Relaxed structures from a DFT study of gaseous Al(CF3)2; name: bis(trifluoromethyl)aluminium

They can include metastable forms and fragments. An ion may have rearranged or come apart. Learned potentials proposed many of the starting structures.

The neutral form of Al(CF3)2 (1 Al, 2 C and 6 F atoms, doublet), relaxed in ωB97X-D3(BJ):
9
pbc="F F F"
Al -0.001 -0.751 -0.989
F 1.106 1.72 -0.09
C 0.273 1.277 -1.064
F -0.914 1.917 -0.882
F 0.777 1.733 -2.236
F 0.925 -1.453 1.583
C -0.274 -1.365 0.946
F -0.862 -2.579 1.069
F -1.03 -0.498 1.663

The cation of Al(CF3)2 (1 Al, 2 C and 6 F atoms, charge +1, singlet), relaxed in ωB97X-D3(BJ):
9
pbc="F F F"
Al -0.015 0.486 0.742
F 1.459 1.062 1.137
C -0.301 1.194 -1.244
F -0.505 2.408 -1.493
F -0.298 0.502 -2.302
F 0.572 -2.308 1.617
C 0.315 -1.611 0.604
F 0.285 -2.318 -0.443
F -1.511 0.586 1.382

The anion of Al(CF3)2 (1 Al, 2 C and 6 F atoms, charge -1, singlet), relaxed in ωB97X-D3(BJ):
9
pbc="F F F"
Al 0.311 -0.988 -1.199
F 0.797 1.704 0.144
C 0.254 1.133 -0.981
F -1.041 1.618 -1.023
F 0.883 1.8 -2.018
F 0.866 -1.061 1.69
C -0.22 -1.24 0.852
F -0.648 -2.523 1.147
F -1.201 -0.443 1.389
